Relaxed point defects in HgCd4Te5 (I-4)

Each is one defect in a periodic cell, named by the atoms that it adds and removes. Nearby atoms may have rearranged, and its site needn't be the most stable one. Unless it was free, the lattice is the bulk crystal's, which may come from another functional.

One Te vacancy (Cd24Hg6Te29), relaxed in r2SCAN+rVV10:
59
Lattice="0 -10.3063 0 10.3063 -10.3063 0 0 -20.6126 19.559" pbc="T T T"
Cd 8.32 -14.255 0.019
Te 9.377 -12.096 1.442
Hg 0.632 -9.024 1.446
Te 7.287 -16.491 1.486
Te 5.135 -10.305 1.518
Te 3.103 -14.406 1.624
Cd 0.851 -13.425 3.093
Cd 7.224 -11.47 3.086
Hg 5.234 -15.524 3.153
Cd 9.123 -17.581 3.281
Cd 3.159 -9.446 3.27
Te 8.198 -19.699 4.825
Te 4.059 -17.56 4.774
Te 6.169 -13.434 4.825
Te 1.975 -11.428 4.828
Te 0.011 -5.232 4.784
Cd 8.243 -24.789 6.435
Cd 6.138 -18.582 6.434
Hg 10.288 -20.614 6.533
Cd 2.059 -16.514 6.488
Cd 4.1 -12.389 6.454
Te 9.264 -22.737 8.102
Te 5.131 -20.637 8.093
Te 1.021 -18.555 8.137
Te 7.188 -16.531 8.074
Te 3.083 -14.446 8.102
Cd 7.203 -21.677 9.734
Cd 9.231 -27.845 9.766
Cd 3.088 -19.609 9.773
Hg 5.154 -15.483 9.769
Cd 1.034 -13.411 9.77
Te 8.215 -29.92 11.378
Te 10.294 -25.783 11.385
Te 6.186 -23.721 11.4
Te 2.069 -21.665 11.408
Te 4.094 -17.532 11.407
Cd 6.156 -28.886 13.04
Hg 10.296 -30.916 13.054
Cd 8.263 -24.728 13.053
Cd 4.146 -22.676 13.069
Cd 2.046 -16.468 13.065
Te 7.241 -26.831 14.647
Te 9.263 -32.971 14.695
Te 5.186 -30.936 14.721
Te 3.043 -24.694 14.707
Te 1.031 -18.55 14.674
Hg 5.178 -25.75 16.24
Cd 3.008 -30.082 16.315
Cd 9.201 -27.986 16.344
Cd 7.3 -31.826 16.423
Cd 1.052 -23.538 16.409
Te 4.146 -27.906 17.834
Te 10.243 -36.068 17.857
Te 6.192 -34 17.913
Te 8.521 -29.98 18.155
Te 1.823 -21.489 18.159
Cd 2.261 -26.418 19.184
Cd 4.029 -32.949 19.386
Cd 6.281 -28.905 19.384
